Relaxed crystal structures

LiZrIrSn (F-43m), relaxed in r2SCAN:
{"group": "F-43m", "cell": {"a": 6.459}, "sites": [["Zr", "4a", 0, 0, 0], ["Sn", "4b", 0.5, 0.5, 0.5], ["Ir", "4c", 0.25, 0.25, 0.25], ["Li", "4d", 0.75, 0.75, 0.75]]}

LiZrPtGa (F-43m), relaxed in r2SCAN:
{"group": "F-43m", "cell": {"a": 6.309}, "sites": [["Zr", "4a", 0, 0, 0], ["Ga", "4b", 0.5, 0.5, 0.5], ["Pt", "4c", 0.25, 0.25, 0.25], ["Li", "4d", 0.75, 0.75, 0.75]]}

LiZrRhSn (F-43m), relaxed in r2SCAN:
{"group": "F-43m", "cell": {"a": 6.442}, "sites": [["Zr", "4a", 0, 0, 0], ["Sn", "4b", 0.5, 0.5, 0.5], ["Rh", "4c", 0.25, 0.25, 0.25], ["Li", "4d", 0.75, 0.75, 0.75]]}

LiZrIrSn (F-43m), relaxed in r2SCAN:
{"group": "F-43m", "cell": {"a": 6.556}, "sites": [["Sn", "4a", 0, 0, 0], ["Ir", "4b", 0.5, 0.5, 0.5], ["Zr", "4c", 0.25, 0.25, 0.25], ["Li", "4d", 0.75, 0.75, 0.75]]}

LiZrIrSn (P63mc), relaxed in r2SCAN:
{"group": "P6_3mc", "cell": {"a": 4.54, "c": 8.089}, "sites": [["Sn", "2a", 0, 0, 0], ["Zr", "2b", "1/3", "2/3", 0.2089], ["Ir", "2b", "1/3", "2/3", 0.5553], ["Li", "2b", "1/3", "2/3", 0.8736]]}
